Relaxed structures from a DFT study of the reaction O-ZnEt* → O-ZnH* + CH2=CH2 (β-hydride elimination; following O-H* + ZnEt2 → O-ZnEt* + C2H6; the grafted Zn is bonded to one O and one OH of the surface) on hydroxylated wurtzite ZnO(0001), with 5.6 bridging OH per nm²

They can include metastable forms and reference structures, such as a clean host or a free molecule. Learned potentials proposed many of the starting structures, and made any amorphous part.

A slab (H12O54Zn49), relaxed in r2SCAN+rVV10 with the first 54 atoms held:
115
Lattice="11.174 0 0 -5.587 9.677 0 0 0 27.5" pbc="T T F"
H 0.863 1.576 6
H 6.45 1.576 6
H 0.863 4.802 6
H 6.45 4.801 6
H 0.863 8.027 6
H 6.45 8.027 6
O 0.86 1.577 6.964
O 6.447 1.577 6.964
O 3.672 3.197 6.997
O 9.259 3.197 6.997
O 0.86 4.803 6.964
O 6.447 4.803 6.964
O -1.915 6.423 6.997
O 3.672 6.423 6.997
O 0.86 8.028 6.964
O 6.447 8.029 6.964
O -1.915 9.648 6.997
O 3.672 9.649 6.997
Zn 4.475 1.585 7.592
Zn 10.062 1.585 7.592
Zn 1.898 3.19 7.625
Zn 7.486 3.19 7.625
Zn -1.112 4.81 7.592
Zn 4.475 4.81 7.592
Zn -3.689 6.416 7.625
Zn 1.899 6.416 7.625
Zn -1.112 8.036 7.592
Zn 4.475 8.036 7.592
Zn -3.689 9.642 7.625
Zn 1.898 9.642 7.625
O 4.606 1.587 9.586
O 10.193 1.587 9.586
O 1.751 3.179 9.559
O 7.339 3.179 9.559
O -0.981 4.812 9.586
O 4.606 4.812 9.586
O 1.752 6.405 9.559
O 7.339 6.405 9.559
O -0.981 8.038 9.586
O 4.606 8.038 9.586
O -3.836 9.63 9.559
O 1.751 9.63 9.559
Zn 3.638 3.2 10.166
Zn 9.225 3.2 10.166
Zn -1.949 6.425 10.166
Zn 3.638 6.425 10.166
Zn -1.949 9.651 10.166
Zn 3.638 9.651 10.166
Zn 0.864 1.565 10.272
Zn 6.451 1.565 10.272
Zn 0.864 4.791 10.272
Zn 6.451 4.79 10.272
Zn 0.864 8.016 10.272
Zn 6.451 8.016 10.272
O 3.561 3.194 12.143
O 9.154 3.184 12.115
O -1.993 6.409 12.121
O 3.613 6.432 12.123
O -1.986 9.637 12.121
O 3.589 9.665 12.141
O 6.454 1.559 12.227
O 0.9 4.808 12.238
O 6.459 4.802 12.223
O 0.894 8.047 12.218
O 6.48 8.002 12.223
O 0.877 1.575 12.256
Zn 4.549 1.584 12.696
Zn 10.126 1.603 12.729
Zn -1.036 4.787 12.665
Zn 4.552 4.803 12.694
Zn -1.018 8.019 12.681
Zn 4.567 8.053 12.687
Zn 7.347 3.18 12.932
Zn 1.804 6.447 12.908
Zn -3.788 9.61 12.902
Zn 1.766 3.194 12.978
Zn 7.386 6.393 12.96
Zn 1.783 9.645 12.985
O 4.473 1.578 14.625
O -1.028 4.715 14.576
O 4.495 4.805 14.623
O -1.035 7.988 14.598
O 4.578 8.096 14.618
O 10.117 1.666 14.674
O 7.291 3.17 14.903
O 1.868 6.501 14.896
O -3.754 9.567 14.905
O 7.432 6.365 14.955
O 1.809 9.655 14.987
O 1.715 3.196 15.076
Zn 9.312 0.012 15.341
Zn -1.813 6.352 15.334
Zn 3.761 6.469 15.302
Zn -1.846 9.592 15.305
Zn 0.739 1.462 15.414
Zn 3.685 3.197 15.356
Zn 9.182 3.234 15.388
Zn 0.728 4.95 15.422
Zn 6.319 7.98 15.548
Zn 6.231 1.566 15.569
Zn 6.255 4.781 15.567
Zn 0.666 7.994 15.629
O 10.94 0.084 16.687
O 5.255 3.184 16.711
O -0.238 6.267 16.655
O 5.328 6.451 16.675
O -0.306 9.593 16.693
O -1.543 3.672 17.26
H 10.862 0.196 17.639
H 5.217 6.484 17.629
H -0.445 9.53 17.642
H 5.143 3.185 17.665
H 9.267 3.082 17.925
Zn -0.89 5.372 18.143
H -1.116 5.428 19.646

A slab (H12O54Zn49), relaxed in r2SCAN+rVV10 with the first 54 atoms held:
115
Lattice="11.174 0 0 -5.587 9.677 0 0 0 27.5" pbc="T T F"
H 0.863 1.576 6
H 6.45 1.576 6
H 0.863 4.802 6
H 6.45 4.801 6
H 0.863 8.027 6
H 6.45 8.027 6
O 0.86 1.577 6.964
O 6.447 1.577 6.964
O 3.672 3.197 6.997
O 9.259 3.197 6.997
O 0.86 4.803 6.964
O 6.447 4.803 6.964
O -1.915 6.423 6.997
O 3.672 6.423 6.997
O 0.86 8.028 6.964
O 6.447 8.029 6.964
O -1.915 9.648 6.997
O 3.672 9.649 6.997
Zn 4.475 1.585 7.592
Zn 10.062 1.585 7.592
Zn 1.898 3.19 7.625
Zn 7.486 3.19 7.625
Zn -1.112 4.81 7.592
Zn 4.475 4.81 7.592
Zn -3.689 6.416 7.625
Zn 1.899 6.416 7.625
Zn -1.112 8.036 7.592
Zn 4.475 8.036 7.592
Zn -3.689 9.642 7.625
Zn 1.898 9.642 7.625
O 4.606 1.587 9.586
O 10.193 1.587 9.586
O 1.751 3.179 9.559
O 7.339 3.179 9.559
O -0.981 4.812 9.586
O 4.606 4.812 9.586
O 1.752 6.405 9.559
O 7.339 6.405 9.559
O -0.981 8.038 9.586
O 4.606 8.038 9.586
O -3.836 9.63 9.559
O 1.751 9.63 9.559
Zn 3.638 3.2 10.166
Zn 9.225 3.2 10.166
Zn -1.949 6.425 10.166
Zn 3.638 6.425 10.166
Zn -1.949 9.651 10.166
Zn 3.638 9.651 10.166
Zn 0.864 1.565 10.272
Zn 6.451 1.565 10.272
Zn 0.864 4.791 10.272
Zn 6.451 4.79 10.272
Zn 0.864 8.016 10.272
Zn 6.451 8.016 10.272
O 9.165 0.007 12.142
O 3.564 3.17 12.141
O 9.19 3.231 12.15
O -1.985 6.399 12.144
O 3.644 6.432 12.106
O -1.964 9.611 12.134
O 6.472 1.562 12.232
O 0.876 4.795 12.245
O 6.439 4.76 12.204
O 6.463 8.041 12.202
O 0.879 8.066 12.209
O 0.882 1.563 12.256
Zn 4.565 1.566 12.696
Zn 10.131 1.611 12.722
Zn 4.539 4.789 12.693
Zn -1.006 8 12.746
Zn 4.555 8.07 12.684
Zn -1.021 4.816 12.813
Zn 7.331 6.393 12.835
Zn 1.811 6.453 12.826
Zn 7.367 3.176 12.94
Zn -3.767 9.61 12.912
Zn 1.77 3.186 12.962
Zn 1.779 9.637 13.012
O 4.515 1.535 14.629
O 4.465 4.776 14.618
O 4.565 8.138 14.607
O 10.146 1.702 14.676
O 1.935 6.54 14.748
O -1.001 7.904 14.687
O -0.988 4.859 14.788
O 7.228 6.376 14.787
O 7.336 3.192 14.923
O -3.706 9.554 14.916
O 1.745 3.171 15.047
O 1.813 9.659 15.011
Zn 9.309 0.046 15.34
Zn 3.707 3.149 15.343
Zn -2.099 6.445 15.279
Zn 3.778 6.481 15.275
Zn -1.792 9.556 15.346
Zn 0.77 1.448 15.405
Zn 9.224 3.252 15.403
Zn 6.221 4.776 15.535
Zn 0.954 4.975 15.468
Zn 6.286 8.01 15.542
Zn 6.268 1.552 15.575
Zn 0.732 7.879 15.755
O 10.959 0.086 16.672
O 5.283 3.146 16.703
O 5.318 6.447 16.662
O -0.285 9.535 16.735
O 0.605 6.199 16.979
H -2.395 6.402 17.08
O -1.47 3.593 17.342
Zn -1.052 5.501 17.338
H 10.886 0.223 17.62
H 5.141 6.475 17.606
H 5.148 3.153 17.655
H -0.448 9.482 17.68
H 9.018 3.33 17.961

A slab (H12O54Zn49), relaxed in r2SCAN+rVV10 with the first 54 atoms held:
115
Lattice="11.174 0 0 -5.587 9.677 0 0 0 27.5" pbc="T T F"
H 0.863 1.576 6
H 6.45 1.576 6
H 0.863 4.802 6
H 6.45 4.802 6
H 0.863 8.027 6
H 6.45 8.027 6
O 0.86 1.577 6.964
O 6.447 1.577 6.964
O 3.672 3.197 6.997
O 9.259 3.197 6.997
O 0.86 4.803 6.964
O 6.447 4.803 6.964
O -1.915 6.423 6.997
O 3.672 6.423 6.997
O 0.86 8.028 6.964
O 6.447 8.029 6.964
O -1.915 9.648 6.997
O 3.672 9.648 6.997
Zn 4.475 1.585 7.592
Zn 10.062 1.585 7.592
Zn 1.898 3.19 7.626
Zn 7.486 3.19 7.626
Zn -1.112 4.81 7.592
Zn 4.475 4.81 7.592
Zn -3.688 6.416 7.626
Zn 1.898 6.416 7.626
Zn -1.112 8.036 7.592
Zn 4.475 8.036 7.592
Zn -3.688 9.642 7.626
Zn 1.898 9.642 7.626
O 4.606 1.587 9.586
O 10.193 1.587 9.586
O 1.752 3.179 9.559
O 7.339 3.179 9.559
O -0.981 4.812 9.586
O 4.606 4.812 9.586
O 1.752 6.405 9.559
O 7.339 6.405 9.559
O -0.981 8.038 9.586
O 4.606 8.038 9.586
O -3.836 9.63 9.559
O 1.752 9.63 9.559
Zn 3.638 3.2 10.166
Zn 9.225 3.2 10.166
Zn -1.949 6.425 10.166
Zn 3.638 6.425 10.166
Zn -1.949 9.651 10.166
Zn 3.638 9.651 10.166
Zn 0.864 1.565 10.272
Zn 6.451 1.565 10.272
Zn 0.864 4.791 10.272
Zn 6.451 4.79 10.272
Zn 0.864 8.016 10.272
Zn 6.451 8.016 10.272
O 3.561 3.193 12.142
O 9.153 3.184 12.115
O -1.993 6.407 12.121
O 3.614 6.433 12.123
O -1.986 9.637 12.121
O 3.59 9.666 12.142
O 6.454 1.557 12.226
O 0.901 4.808 12.238
O 6.459 4.803 12.222
O 0.893 8.048 12.217
O 6.481 8.001 12.223
O 0.876 1.575 12.258
Zn 4.549 1.582 12.697
Zn 10.125 1.605 12.733
Zn -1.034 4.786 12.665
Zn 4.552 4.803 12.693
Zn -1.018 8.017 12.681
Zn 4.569 8.054 12.686
Zn 7.345 3.18 12.929
Zn 1.806 6.45 12.906
Zn -3.788 9.609 12.901
Zn 1.767 3.193 12.977
Zn 7.387 6.392 12.962
Zn 1.784 9.644 12.986
O 4.472 1.578 14.625
O -1.026 4.714 14.577
O 4.493 4.806 14.622
O -1.036 7.986 14.599
O 4.578 8.097 14.617
O 10.114 1.671 14.68
O 7.285 3.169 14.898
O 1.869 6.503 14.894
O -3.754 9.567 14.905
O 7.431 6.365 14.956
O 1.809 9.653 14.987
O 1.715 3.197 15.076
Zn 9.311 0.012 15.343
Zn -1.814 6.35 15.336
Zn 3.761 6.47 15.302
Zn -1.846 9.591 15.305
Zn 0.739 1.461 15.41
Zn 3.685 3.198 15.357
Zn 9.174 3.239 15.388
Zn 0.732 4.953 15.415
Zn 6.231 1.565 15.563
Zn 6.254 4.782 15.567
Zn 0.664 7.991 15.634
Zn 6.318 7.981 15.55
O 10.941 0.079 16.686
O 5.254 3.186 16.712
O -0.234 6.27 16.653
O 5.325 6.45 16.675
O -0.307 9.589 16.694
O -1.628 3.723 17.265
H 10.862 0.188 17.638
H 5.211 6.475 17.629
H -0.444 9.529 17.643
H 5.139 3.193 17.666
H 9.137 3.161 17.928
Zn -0.862 5.374 18.149
H -1.016 5.403 19.661

A slab (H12O54Zn49), relaxed in r2SCAN+rVV10 with the first 54 atoms held:
115
Lattice="11.174 0 0 -5.587 9.677 0 0 0 27.5" pbc="T T F"
H 0.863 1.576 6
H 6.45 1.576 6
H 0.863 4.802 6
H 6.45 4.801 6
H 0.863 8.027 6
H 6.45 8.027 6
O 0.86 1.577 6.964
O 6.447 1.577 6.964
O 3.672 3.197 6.997
O 9.259 3.197 6.997
O 0.86 4.803 6.964
O 6.447 4.803 6.964
O -1.915 6.423 6.997
O 3.672 6.423 6.997
O 0.86 8.028 6.964
O 6.447 8.029 6.964
O -1.915 9.648 6.997
O 3.672 9.649 6.997
Zn 4.475 1.585 7.592
Zn 10.062 1.585 7.592
Zn 1.898 3.19 7.625
Zn 7.486 3.19 7.625
Zn -1.112 4.81 7.592
Zn 4.475 4.81 7.592
Zn -3.689 6.416 7.625
Zn 1.899 6.416 7.625
Zn -1.112 8.036 7.592
Zn 4.475 8.036 7.592
Zn -3.689 9.642 7.625
Zn 1.898 9.642 7.625
O 4.606 1.587 9.586
O 10.193 1.587 9.586
O 1.751 3.179 9.559
O 7.339 3.179 9.559
O -0.981 4.812 9.586
O 4.606 4.812 9.586
O 1.752 6.405 9.559
O 7.339 6.405 9.559
O -0.981 8.038 9.586
O 4.606 8.038 9.586
O -3.836 9.63 9.559
O 1.751 9.63 9.559
Zn 3.638 3.2 10.166
Zn 9.225 3.2 10.166
Zn -1.949 6.425 10.166
Zn 3.638 6.425 10.166
Zn -1.949 9.651 10.166
Zn 3.638 9.651 10.166
Zn 0.864 1.565 10.272
Zn 6.451 1.565 10.272
Zn 0.864 4.791 10.272
Zn 6.451 4.79 10.272
Zn 0.864 8.016 10.272
Zn 6.451 8.016 10.272
O 9.166 0.009 12.141
O 3.564 3.172 12.141
O 9.188 3.233 12.149
O -1.983 6.402 12.144
O 3.644 6.435 12.105
O -1.966 9.612 12.135
O 6.47 1.558 12.232
O 0.876 4.794 12.245
O 6.438 4.757 12.204
O 6.463 8.04 12.202
O 0.88 8.065 12.209
O 0.883 1.563 12.256
Zn 4.563 1.568 12.697
Zn 10.131 1.613 12.721
Zn 4.538 4.791 12.694
Zn -1.004 8.004 12.747
Zn 4.555 8.073 12.686
Zn -1.02 4.815 12.81
Zn 7.333 6.389 12.831
Zn 1.812 6.452 12.826
Zn 7.365 3.172 12.94
Zn -3.77 9.61 12.914
Zn 1.771 3.185 12.965
Zn 1.782 9.634 13.012
O 4.51 1.543 14.63
O 4.464 4.785 14.618
O 4.568 8.148 14.608
O 10.143 1.712 14.671
O 1.937 6.54 14.748
O -0.999 7.913 14.688
O -0.988 4.863 14.785
O 7.234 6.365 14.782
O 7.333 3.182 14.924
O -3.712 9.551 14.922
O 1.743 3.172 15.048
O 1.818 9.653 15.011
Zn 3.705 3.159 15.346
Zn -2.093 6.449 15.278
Zn 3.78 6.491 15.277
Zn -1.797 9.563 15.347
Zn 9.312 0.055 15.35
Zn 0.764 1.45 15.41
Zn 9.222 3.258 15.402
Zn 6.222 4.77 15.532
Zn 0.949 4.978 15.467
Zn 6.291 7.999 15.533
Zn 6.264 1.545 15.577
Zn 0.739 7.884 15.749
O 10.941 0.115 16.681
O 5.276 3.164 16.705
O 5.325 6.464 16.659
O -0.28 9.557 16.729
O 0.602 6.206 16.975
H -2.394 6.425 17.079
O -1.498 3.611 17.348
Zn -1.055 5.512 17.34
H 10.851 0.284 17.623
H 5.161 6.516 17.605
H 5.136 3.197 17.655
H -0.436 9.526 17.676
H 8.966 3.372 17.949
